Relaxed structures from a DFT study of an O vacancy near the interface of orthorhombic Hf0.5Zr0.5O2(100) on amorphous SiO2

They can include metastable forms and reference structures, such as a clean host or a free molecule. Learned potentials proposed many of the starting structures, and made any amorphous part.

A reaction's end (HHf25O173Si37Zr25, charge +1), relaxed in r2SCAN:
261
Lattice="11.3069 0 0 0.0483 11.343 0 0 0 25.8547" pbc="T T T"
O 11.179 10.281 0.02
O 6.728 1.068 0.155
O 2.866 6.008 0.159
O 4.939 7.653 0.211
O 7.259 8.834 0.245
O 9.302 1.88 0.282
O 0.331 6.768 0.309
O 4.866 4.102 0.414
O 2.441 10.918 0.358
Zr 2.434 1.839 0.932
Zr 9.112 4.114 0.933
Hf 1.087 4.96 0.916
Hf 3.551 9.294 1.033
Zr 11.297 8.606 1.158
Zr 4.646 5.843 1.273
Zr 6.836 10.69 1.253
Hf 10.471 0.611 1.422
Hf 5.919 2.771 1.36
Hf 8.234 7.391 1.382
O 8.801 10.731 1.733
O 4.264 1.578 1.768
O 10.919 3.677 1.816
O 6.598 6.185 1.847
O 1.859 8.443 1.876
O 0.948 1.084 2.443
O 7.702 3.316 2.434
O 2.038 3.412 2.434
O 5.338 10.084 2.4
O 9.923 7.918 2.538
O 8.904 5.604 2.574
O 4.168 7.919 2.64
O 6.504 1.019 2.749
O 3.244 5.581 2.673
O 11.044 10.228 2.67
O 0.718 6.109 2.932
O 5.306 3.997 3.025
O 7.495 8.662 2.961
O 3.029 10.713 3.011
O 9.797 1.611 3.113
Zr 4.613 0.507 3.606
Zr 0.277 2.852 3.596
Zr 7.066 5.111 3.64
Zr 2.432 7.319 3.597
Zr 9.269 9.687 3.692
Hf 5.654 8.588 3.944
Hf 1.279 10.865 3.946
Hf 7.963 1.814 4.021
Hf 3.442 4.07 4.017
Hf 10.317 6.298 3.993
O 3.497 1.976 4.449
O 10.343 4.236 4.516
O 5.827 6.528 4.461
O 1.254 8.778 4.492
O 8.126 11.104 4.538
O 0.52 1.263 4.998
O 9.583 8.088 5.044
O 5.073 10.337 5.025
O 7.316 3.558 5.079
O 2.76 5.809 5.13
O 1.682 3.547 5.238
O 8.476 5.835 5.206
O 3.949 8.081 5.249
O 10.732 10.358 5.247
O 6.202 1.295 5.344
O 4.695 4.249 5.727
O 0.181 6.51 5.725
O 6.97 8.813 5.664
O 2.47 11.071 5.709
O 9.191 2.021 5.792
Zr 2.314 1.791 6.277
Zr 9.124 4.104 6.287
Zr 4.587 6.35 6.276
Zr 0.091 8.612 6.262
Zr 6.865 10.883 6.289
Hf 10.403 0.593 6.509
Hf 8.138 7.431 6.572
Hf 3.661 9.672 6.591
Hf 5.878 2.882 6.661
Hf 1.387 5.136 6.653
O 6.447 6.229 7.106
O 1.934 8.553 7.127
O 4.144 1.748 7.173
O 10.955 3.959 7.195
O 8.687 10.85 7.186
O 0.792 1.168 7.577
O 9.897 7.972 7.648
O 3.168 5.668 7.706
O 5.399 10.237 7.66
O 7.666 3.424 7.757
O 8.802 5.701 7.834
O 11.03 10.242 7.826
O 2.038 3.417 7.943
O 4.288 7.99 7.859
O 6.509 1.153 7.999
O 7.516 8.577 8.31
O 5.279 3.945 8.444
O 0.763 6.25 8.354
O 3.054 10.834 8.357
O 9.752 1.721 8.471
Zr 6.967 5.261 8.919
Zr 2.516 7.445 8.887
Zr 9.202 9.736 8.893
Zr 4.706 0.647 8.955
Zr 0.272 2.987 8.986
H 10.041 1.041 9.095
Hf 1.219 10.834 9.139
Hf 10.219 6.442 9.187
Hf 5.7 8.732 9.286
Hf 7.772 2.007 9.42
Hf 3.469 4.07 9.365
O 1.201 8.789 9.641
O 5.703 6.637 9.684
O 10.291 4.359 9.844
O 8.341 0.067 10.03
O 3.51 1.99 9.984
O 0.604 1.248 10.072
O 9.629 8.179 10.234
O 2.742 5.849 10.274
O 5.158 10.49 10.269
O 8.407 6.022 10.392
O 10.703 10.428 10.372
O 7.321 3.74 10.467
O 3.899 8.236 10.536
O 1.604 3.583 10.626
O 6.154 1.496 10.652
O 7.094 9.04 10.892
O 11.319 6.576 11.023
O 4.679 4.327 11.075
O 2.242 10.862 11.113
Zr 2.164 1.564 11.524
Zr 9.063 4.33 11.537
Zr 4.458 6.441 11.466
Zr 0.143 8.711 11.457
Hf 9.936 0.447 11.69
Zr 6.727 10.998 11.72
Hf 8.251 7.605 11.831
Hf 1.243 5.312 11.88
Hf 5.912 3.098 12.194
O 6.393 6.457 12.158
O 1.843 8.254 12.28
Hf 3.359 9.541 12.32
O 10.876 4.028 12.519
O 0.255 1.518 12.58
O 8.439 11.202 12.655
O 3.021 5.845 12.865
O 9.894 8.238 12.882
O 3.459 1.008 12.97
O 8.777 5.873 13.016
O 10.962 10.389 12.956
O 5.171 10.427 13.106
O 6.067 1.308 13.171
O 4.615 7.817 13.177
O 1.887 3.3 13.279
O 7.434 3.887 13.289
Si 0.271 2.89 13.414
O 7.284 8.403 13.484
O 4.518 3.457 13.615
Si 6.115 7.337 13.568
Si 4.775 0.536 13.813
O 0.798 5.901 13.786
Si 10.338 9.325 14.034
Si 7.812 5.238 14.186
O 2.705 9.9 14.172
Si 3.139 3.533 14.418
Si 2.275 6.157 14.352
O 6.503 6.143 14.633
O 0.319 8.751 14.805
O 11.022 2.692 14.864
O 9.204 9.625 15.143
O 2.859 4.909 15.207
O 2.551 7.482 15.204
Si 1.882 8.964 15.189
O 4.737 0.686 15.433
O 2.84 2.361 15.495
O 8.687 5.029 15.516
O 0.359 0.298 15.965
Si 11.053 1.77 16.194
Si 4.082 1.848 16.397
O 9.536 7.378 16.464
O 9.501 1.575 16.591
O 5.037 3.17 16.552
Si 9.218 8.965 16.644
O 1.795 9.575 16.702
Si 9.422 5.795 16.756
O 10.813 5.021 17.056
Si 0.554 10.515 17.151
O 0.542 2.635 17.301
O 7.489 3.081 17.311
O 7.791 9.158 17.435
O 10.46 9.704 17.398
Si 6.035 3.59 17.761
O 3.659 1.404 17.898
Si 8.688 2.17 17.852
Si 11.085 3.809 18.117
O 8.648 5.587 18.141
O 6.103 5.165 18.16
O 0.817 0.008 18.502
O 8.067 0.937 18.674
O 9.731 3.094 18.694
Si 7.076 8.921 18.904
Si 7.341 5.817 19.026
O 5.563 2.748 19.057
O 5.46 9.062 19.178
O 0.674 4.315 19.334
O 7.314 7.389 19.315
Si 4.255 1.85 19.361
O 1.265 6.899 19.677
O 7.786 9.963 19.916
Si 8.442 0.067 19.979
Si 0.313 10.955 19.971
O 4.721 0.534 20.147
O 0.554 9.377 20.064
O 10.066 11.253 20.088
O 3.294 2.661 20.401
O 7.478 5.059 20.44
Si 1.16 5.432 20.362
O 3.08 8.723 20.401
Si 1.544 8.233 20.561
Si 4.686 8.787 20.6
O 2.63 5.107 20.92
O 0.993 0.446 21.127
O 5.08 4.376 21.196
O 7.977 0.897 21.259
O 5.189 7.431 21.34
Si 3.57 3.917 21.424
Si 4.693 0.15 21.725
Si 6.58 4.614 21.704
O 0.178 5.514 21.653
O 5.061 9.922 21.701
O 1.074 7.934 22.09
O 7.199 3.252 22.285
O 3.264 0.413 22.373
Si 7.232 1.655 22.435
Si 1.694 0.654 22.549
O 5.749 1.033 22.571
O 6.494 5.764 22.847
Si 0.45 6.614 22.816
Si 5.461 7.015 22.883
O 3.384 3.682 23.025
O 1.401 2.134 23.141
O 4.082 6.68 23.649
O 10.396 6.768 23.669
O 6.171 8.216 23.734
O 1.221 10.923 23.66
O 8.098 1.391 23.785
O 1.603 6.196 23.858
Si 2.517 2.85 24.113
Si 2.816 6.937 24.653
O 3.317 1.733 24.952
O 2.641 8.467 25.158
Si 5.88 8.676 25.235
Si 1.134 11.107 25.244
Si 7.926 1.902 25.278
Si 10.186 6.438 25.253
O 1.877 3.582 25.472
O 10.68 4.785 25.506
O 7.433 3.404 25.643
O 5.208 10.102 25.621
O 0.594 1.233 25.775
O 8.639 5.894 25.807
O 9.681 7.987 25.841

A reaction's end (HHf25O173Si37Zr25, charge +1), relaxed in r2SCAN:
261
Lattice="11.3069 0 0 0.0483 11.343 0 0 0 25.8547" pbc="T T T"
O 9.68 7.991 -0.001
O 11.181 10.276 0.032
O 6.726 1.068 0.159
O 2.869 6.007 0.157
O 4.942 7.65 0.214
O 7.259 8.837 0.246
O 9.3 1.882 0.285
O 0.334 6.776 0.315
O 4.867 4.107 0.403
O 2.442 10.916 0.368
Zr 2.423 1.84 0.942
Zr 9.11 4.119 0.936
Hf 1.087 4.968 0.926
Hf 3.55 9.286 1.028
Zr 11.29 8.606 1.179
Zr 4.641 5.839 1.28
Zr 6.829 10.69 1.261
Hf 10.463 0.61 1.429
Hf 5.911 2.774 1.355
Hf 8.228 7.397 1.39
O 8.796 10.736 1.74
O 4.252 1.589 1.777
O 10.915 3.686 1.823
O 6.592 6.194 1.851
O 1.858 8.446 1.875
O 7.69 3.319 2.426
O 2.03 3.412 2.439
O 5.316 10.088 2.397
O 0.935 1.09 2.462
O 8.896 5.608 2.581
O 4.162 7.917 2.644
O 9.911 7.925 2.553
O 6.488 1.02 2.747
O 3.214 5.59 2.662
O 11.037 10.234 2.687
O 0.705 6.125 2.937
O 5.289 4.023 3.008
O 7.483 8.675 2.961
O 3.007 10.729 3.041
O 9.787 1.616 3.112
Zr 4.594 0.509 3.611
Zr 0.264 2.853 3.607
Zr 7.061 5.113 3.639
Zr 2.421 7.333 3.604
Zr 9.269 9.695 3.711
Hf 5.645 8.593 3.943
Hf 7.951 1.812 4.012
Hf 3.426 4.082 4.009
Hf 10.309 6.301 4.005
Hf 1.254 10.887 3.979
O 3.498 1.99 4.464
O 10.331 4.238 4.514
O 5.823 6.534 4.468
O 1.238 8.796 4.498
O 8.097 11.098 4.533
O 0.507 1.287 5.043
O 5.068 10.337 5.029
O 7.297 3.553 5.053
O 2.758 5.82 5.126
O 9.573 8.091 5.054
O 1.678 3.562 5.233
O 8.471 5.827 5.222
O 6.186 1.29 5.344
O 3.94 8.091 5.252
O 10.708 10.387 5.284
O 4.684 4.26 5.718
O 0.184 6.521 5.723
O 6.965 8.808 5.671
O 2.467 11.084 5.729
O 9.17 2.014 5.77
Zr 2.307 1.806 6.282
Zr 9.117 4.081 6.288
Zr 4.582 6.358 6.269
Zr 0.08 8.629 6.267
Zr 6.86 10.876 6.276
Hf 10.373 0.632 6.613
Hf 5.849 2.885 6.636
Hf 8.13 7.423 6.582
Hf 3.654 9.682 6.601
Hf 1.379 5.142 6.652
O 6.438 6.223 7.117
O 1.936 8.552 7.128
O 4.139 1.739 7.189
O 10.959 3.991 7.176
O 8.675 10.863 7.208
O 0.823 1.14 7.624
O 9.894 7.954 7.644
O 7.612 3.436 7.699
O 3.165 5.659 7.705
O 5.402 10.245 7.665
O 11.032 10.221 7.845
O 2.011 3.4 7.938
O 8.782 5.682 7.857
O 4.298 7.989 7.857
O 6.522 1.157 7.991
O 7.52 8.582 8.315
O 5.258 3.944 8.439
O 0.767 6.262 8.356
O 3.061 10.818 8.387
O 9.761 1.803 8.456
Zr 0.192 2.904 8.95
Zr 6.938 5.224 8.911
Zr 2.525 7.444 8.877
Zr 9.217 9.738 8.9
Zr 4.718 0.646 8.97
Hf 10.223 6.418 9.167
Hf 1.213 10.836 9.159
Hf 7.892 1.932 9.271
Hf 3.433 4.059 9.345
Hf 5.709 8.736 9.28
O 5.723 6.64 9.684
O 1.225 8.773 9.652
O 10.29 4.334 9.857
O 8.352 0.04 10.025
O 3.522 1.984 9.999
O 0.57 1.218 10.148
O 9.63 8.144 10.22
O 2.743 5.837 10.271
O 5.171 10.488 10.276
O 7.427 3.651 10.434
O 8.404 6.007 10.415
O 10.729 10.346 10.387
O 3.914 8.229 10.535
O 1.608 3.557 10.633
O 6.206 1.485 10.65
O 7.11 9.05 10.899
O 4.718 4.33 11.039
O 11.308 6.534 11.03
O 2.262 10.865 11.124
H 9.257 2.254 11.209
Zr 2.176 1.573 11.534
Zr 9.05 4.39 11.536
Zr 4.469 6.435 11.455
Zr 0.163 8.642 11.454
Hf 10.06 0.404 11.664
Zr 6.765 11.024 11.71
Hf 8.244 7.621 11.821
Hf 1.259 5.274 11.866
Hf 5.912 3.076 12.142
O 6.41 6.452 12.152
O 1.868 8.236 12.28
Hf 3.381 9.539 12.307
O 10.852 4.008 12.529
O 0.26 1.521 12.626
O 8.489 11.318 12.618
O 3.032 5.826 12.849
O 9.887 8.241 12.876
O 10.977 10.374 12.95
O 3.474 1.016 12.975
O 8.8 5.883 13.014
O 5.189 10.428 13.096
O 6.082 1.314 13.172
O 7.479 3.876 13.221
O 4.626 7.798 13.177
O 1.89 3.308 13.282
Si 0.276 2.903 13.445
O 7.292 8.388 13.5
O 4.53 3.457 13.58
Si 6.125 7.319 13.567
Si 4.792 0.532 13.808
O 0.812 5.877 13.776
Si 10.347 9.315 14.031
Si 7.83 5.218 14.167
O 2.717 9.895 14.157
Si 2.29 6.148 14.336
Si 3.163 3.533 14.405
O 6.513 6.105 14.615
O 0.33 8.737 14.789
O 11.033 2.709 14.897
O 9.218 9.628 15.138
O 2.89 4.91 15.195
O 2.561 7.474 15.186
Si 1.895 8.957 15.172
O 4.749 0.68 15.429
O 2.854 2.361 15.479
O 8.705 5.006 15.495
O 0.366 0.299 15.974
Si 11.059 1.768 16.216
Si 4.09 1.844 16.388
O 9.536 7.369 16.438
O 5.045 3.167 16.537
O 9.507 1.569 16.612
Si 9.229 8.958 16.638
Si 9.425 5.786 16.741
O 1.808 9.567 16.684
O 10.814 5.015 17.057
Si 0.571 10.505 17.149
O 0.546 2.628 17.33
O 7.492 3.088 17.306
O 7.804 9.153 17.43
O 10.478 9.687 17.391
Si 6.033 3.594 17.751
O 3.66 1.408 17.889
Si 8.684 2.177 17.862
Si 11.084 3.811 18.13
O 6.096 5.171 18.144
O 8.637 5.591 18.117
O 0.899 11.326 18.504
O 8.045 0.956 18.689
O 9.725 3.104 18.703
Si 7.084 8.922 18.9
O 5.557 2.757 19.047
Si 7.335 5.818 19.011
O 5.468 9.07 19.178
O 0.671 4.326 19.342
O 7.313 7.388 19.308
Si 4.251 1.856 19.355
O 1.277 6.905 19.685
O 7.803 9.961 19.908
Si 8.447 0.071 19.977
Si 0.32 10.953 19.97
O 10.075 11.275 20.045
O 4.718 0.54 20.141
O 0.54 9.373 20.083
O 3.289 2.664 20.396
O 7.471 5.055 20.421
Si 1.163 5.44 20.371
O 3.082 8.741 20.4
Si 1.549 8.239 20.57
Si 4.69 8.797 20.6
O 2.631 5.107 20.929
O 0.987 0.441 21.136
O 5.081 4.364 21.202
O 7.995 0.875 21.277
O 5.187 7.439 21.338
Si 3.569 3.913 21.429
Si 4.693 0.16 21.721
Si 6.584 4.611 21.694
O 0.176 5.525 21.657
O 5.069 9.933 21.698
O 1.089 7.937 22.101
O 7.22 3.251 22.266
O 3.264 0.417 22.372
Si 7.24 1.656 22.433
Si 1.693 0.652 22.557
O 5.75 1.049 22.559
O 6.502 5.766 22.832
Si 0.453 6.621 22.824
Si 5.465 7.013 22.879
O 3.38 3.675 23.029
O 1.397 2.131 23.149
O 4.088 6.67 23.645
O 10.4 6.779 23.678
O 6.172 8.213 23.735
O 1.225 10.921 23.67
O 8.095 1.393 23.789
O 1.606 6.192 23.86
Si 2.511 2.85 24.122
Si 2.822 6.933 24.65
O 3.311 1.733 24.962
O 2.653 8.465 25.15
Si 5.881 8.674 25.236
Si 7.923 1.903 25.282
Si 10.187 6.445 25.262
Si 1.134 11.103 25.255
O 1.871 3.583 25.48
O 10.681 4.793 25.512
O 7.431 3.406 25.641
O 5.207 10.101 25.62
O 0.59 1.228 25.786
O 8.638 5.9 25.812

A reaction's end (HHf25O173Si37Zr25, charge +1), relaxed in r2SCAN:
261
Lattice="11.3069 0 0 0.0483 11.343 0 0 0 25.8547" pbc="T T T"
O 11.184 10.281 0.028
O 6.732 1.073 0.147
O 2.865 6.012 0.154
O 4.934 7.662 0.218
O 9.306 1.882 0.273
O 0.332 6.775 0.311
O 7.258 8.839 0.251
O 4.873 4.114 0.398
O 2.445 10.925 0.36
Zr 2.433 1.845 0.931
Zr 9.115 4.119 0.93
Hf 1.087 4.966 0.914
Hf 3.552 9.302 1.04
Zr 11.3 8.609 1.17
Hf 5.92 2.78 1.345
Zr 4.645 5.847 1.272
Zr 6.838 10.7 1.253
Hf 10.471 0.614 1.422
Hf 8.236 7.402 1.39
O 8.803 10.737 1.734
O 4.264 1.591 1.765
O 10.921 3.69 1.816
O 6.595 6.202 1.85
O 1.863 8.449 1.882
O 0.948 1.096 2.45
O 7.698 3.325 2.419
O 2.042 3.422 2.427
O 5.336 10.091 2.399
O 8.902 5.616 2.583
O 9.924 7.931 2.55
O 6.499 1.026 2.735
O 3.235 5.598 2.668
O 4.17 7.93 2.653
O 11.049 10.239 2.679
O 0.717 6.13 2.938
O 5.303 4.023 3.005
O 7.498 8.667 2.972
O 3.023 10.73 3.018
O 9.797 1.621 3.102
Zr 4.611 0.51 3.6
Zr 0.283 2.857 3.596
Zr 7.065 5.122 3.636
Zr 2.433 7.333 3.608
Zr 9.278 9.703 3.707
Hf 5.659 8.596 3.949
Hf 7.96 1.819 4.002
Hf 3.443 4.09 4.011
Hf 10.319 6.313 4
Hf 1.269 10.893 3.966
O 3.509 1.994 4.444
O 10.348 4.248 4.505
O 5.832 6.536 4.474
O 1.258 8.803 4.504
O 8.105 11.106 4.526
O 0.526 1.288 5.021
O 5.085 10.344 5.026
O 7.316 3.565 5.055
O 2.769 5.822 5.134
O 9.588 8.103 5.059
O 1.688 3.566 5.219
O 8.484 5.842 5.228
O 6.199 1.309 5.332
O 3.955 8.09 5.263
O 10.722 10.396 5.268
O 4.702 4.258 5.72
O 0.192 6.528 5.725
O 6.978 8.815 5.681
O 2.493 11.085 5.711
O 9.183 2.025 5.753
Zr 2.345 1.809 6.256
Zr 9.136 4.089 6.258
Zr 4.592 6.354 6.278
Zr 0.096 8.645 6.255
Zr 6.865 10.903 6.281
Hf 10.381 0.642 6.594
Hf 8.133 7.442 6.589
Hf 3.675 9.687 6.606
Hf 5.889 2.893 6.655
Hf 1.372 5.138 6.655
O 6.462 6.235 7.119
O 4.17 1.74 7.177
O 10.967 3.958 7.179
O 1.94 8.583 7.151
O 8.69 10.865 7.189
O 0.845 1.139 7.582
O 7.662 3.454 7.726
O 3.156 5.667 7.709
O 9.905 7.989 7.659
O 5.422 10.244 7.661
O 11.049 10.234 7.823
O 2.057 3.38 7.903
O 8.834 5.686 7.892
O 4.303 7.985 7.864
O 6.551 1.163 7.983
O 7.537 8.586 8.34
O 5.268 3.965 8.43
O 0.755 6.262 8.357
O 3.09 10.823 8.381
O 9.785 1.772 8.455
Zr 0.293 2.79 8.915
Zr 6.946 5.246 8.93
Zr 2.528 7.438 8.883
Zr 9.236 9.786 8.893
Zr 4.757 0.664 8.964
H 9.575 4.234 9.006
Hf 1.249 10.774 9.14
Hf 10.23 6.556 9.188
Hf 7.928 1.948 9.349
Hf 3.447 4.059 9.35
Hf 5.716 8.735 9.293
O 10.208 4.295 9.741
O 5.721 6.638 9.699
O 1.18 8.736 9.66
O 8.309 0.004 10.037
O 3.537 1.997 10.005
O 0.712 1.171 10.08
O 2.746 5.835 10.274
O 9.605 8.215 10.264
O 5.18 10.49 10.259
O 7.382 3.7 10.42
O 8.446 6.002 10.442
O 10.733 10.408 10.374
O 3.9 8.223 10.544
O 6.175 1.485 10.629
O 1.556 3.574 10.575
O 4.705 4.324 11.043
O 11.289 6.529 11.016
O 7.042 8.999 10.952
O 2.273 10.809 11.139
Zr 2.192 1.526 11.525
Zr 4.467 6.43 11.464
Zr 0.143 8.704 11.488
Hf 9.939 0.437 11.648
Zr 8.981 4.337 11.647
Zr 6.733 11.004 11.709
Hf 1.262 5.296 11.855
Hf 8.235 7.606 11.861
Hf 5.912 3.053 12.129
O 6.396 6.423 12.183
O 1.839 8.214 12.296
Hf 3.365 9.505 12.354
O 0.254 1.505 12.543
O 10.868 4.017 12.451
O 8.462 11.166 12.634
O 3.028 5.828 12.859
O 9.889 8.225 12.898
O 3.465 0.975 12.99
O 10.97 10.374 12.953
O 8.766 5.869 13.09
O 5.182 10.402 13.114
O 6.075 1.288 13.161
O 1.889 3.284 13.24
O 4.611 7.789 13.191
O 7.436 3.879 13.26
Si 0.267 2.883 13.364
O 7.285 8.346 13.548
O 4.52 3.427 13.565
Si 6.102 7.298 13.595
Si 4.79 0.511 13.819
O 0.798 5.857 13.77
Si 10.329 9.328 14.039
Si 7.777 5.214 14.227
O 2.701 9.865 14.198
Si 2.27 6.13 14.344
Si 3.149 3.508 14.382
O 6.45 6.088 14.658
O 11.025 2.692 14.818
O 0.3 8.74 14.817
O 9.191 9.632 15.141
O 2.871 4.88 15.182
O 2.519 7.449 15.217
Si 1.863 8.939 15.211
O 4.759 0.677 15.439
O 2.854 2.342 15.466
O 8.644 4.995 15.557
O 0.347 0.296 15.952
Si 11.055 1.778 16.158
Si 4.088 1.842 16.388
O 9.498 7.37 16.456
O 9.5 1.599 16.552
O 5.041 3.164 16.551
Si 9.194 8.963 16.638
O 1.767 9.565 16.718
Si 9.404 5.789 16.77
O 10.806 5.028 17.047
Si 0.527 10.519 17.148
O 0.548 2.649 17.259
O 7.487 3.064 17.326
O 7.769 9.159 17.429
O 10.435 9.703 17.395
Si 8.703 2.16 17.838
Si 6.034 3.579 17.768
O 3.65 1.406 17.889
Si 11.092 3.809 18.098
O 6.108 5.154 18.166
O 8.656 5.581 18.168
O 0.768 0.031 18.493
O 8.113 0.906 18.649
O 9.748 3.081 18.679
Si 7.063 8.919 18.902
Si 7.338 5.812 19.038
O 5.556 2.735 19.059
O 5.449 9.06 19.178
O 0.678 4.313 19.319
O 7.303 7.387 19.309
Si 4.242 1.844 19.358
O 1.262 6.894 19.669
O 7.776 9.959 19.914
Si 8.443 0.058 19.98
O 0.571 9.378 20.029
Si 0.307 10.953 19.972
O 4.698 0.525 20.144
O 10.06 11.224 20.147
O 3.285 2.66 20.398
Si 1.156 5.429 20.355
O 3.08 8.71 20.41
O 7.473 5.066 20.456
Si 1.541 8.229 20.551
Si 4.684 8.783 20.605
O 2.626 5.107 20.913
O 1.007 0.437 21.121
O 7.952 0.917 21.231
O 5.076 4.373 21.196
O 5.198 7.431 21.344
Si 3.565 3.917 21.421
O 0.175 5.513 21.648
Si 4.686 0.148 21.725
Si 6.571 4.616 21.716
O 5.061 9.921 21.702
O 1.05 7.942 22.076
O 7.193 3.255 22.297
O 3.264 0.408 22.386
Si 7.226 1.657 22.429
Si 1.693 0.65 22.55
O 5.743 1.035 22.565
Si 0.44 6.619 22.809
O 6.482 5.761 22.861
Si 5.459 7.02 22.89
O 3.375 3.686 23.021
O 1.398 2.132 23.139
O 4.076 6.694 23.65
O 10.39 6.772 23.669
O 6.173 8.219 23.741
O 1.216 10.923 23.662
O 8.099 1.384 23.774
O 1.598 6.213 23.851
Si 2.511 2.853 24.111
Si 2.809 6.948 24.654
O 3.316 1.741 24.951
O 2.636 8.476 25.164
Si 5.88 8.681 25.241
Si 1.137 11.107 25.247
Si 7.932 1.904 25.267
Si 10.185 6.447 25.256
O 1.871 3.587 25.468
O 10.681 4.794 25.502
O 7.44 3.408 25.629
O 5.209 10.109 25.623
O 0.595 1.234 25.777
O 8.64 5.902 25.814
O 9.683 7.995 25.849
